Relaxed surfaces of Ag3Cs7 (P-3m1)

Miller indices refer to the conventional cell with roughly a = 5.4 Å, c = 31.1 Å. A slab's termination, or an adsorbate's site, needn't be the most stable one. Unless it was free, the lattice is the bulk crystal's, which may come from another functional.

A (0001) slab (Ag3Cs7), relaxed in PBEsol with the first 5 atoms held:
10
Lattice="5.4058 0 0 -2.7029 4.6816 0 0 0 43.201" pbc="T T F"
Cs 0 0 13.084
Cs 0 3.121 17.582
Cs 2.703 1.561 21.947
Cs 0 0 26.296
Cs 0 3.121 30.645
Cs 0 0 8.186
Ag 2.703 0 10.599
Ag -1.352 2.341 10.599
Ag 1.352 2.341 10.599
Cs 2.703 1.561 34.992

A (0001) slab (Ag3Cs7), relaxed in PBEsol with the first 8 atoms held:
10
Lattice="5.4058 0 0 -2.7029 4.6816 0 0 0 43.3499" pbc="T T F"
Cs 0 3.121 12.539
Cs 2.703 1.561 16.905
Cs 0 0 21.403
Ag 2.703 0 23.849
Ag -1.351 2.341 23.849
Ag 1.351 2.341 23.849
Cs 0 0 26.296
Cs 0 3.121 30.794
Cs 0 0 8.19
Cs 2.703 1.561 35.16
